Relaxed crystal structures

MnTe (Fm-3m), relaxed in r2SCAN:
{"group": "Fm-3m", "cell": {"a": 5.827}, "sites": [["Mn", "4a", 0, 0, 0], ["Te", "4b", 0.5, 0.5, 0.5]]}
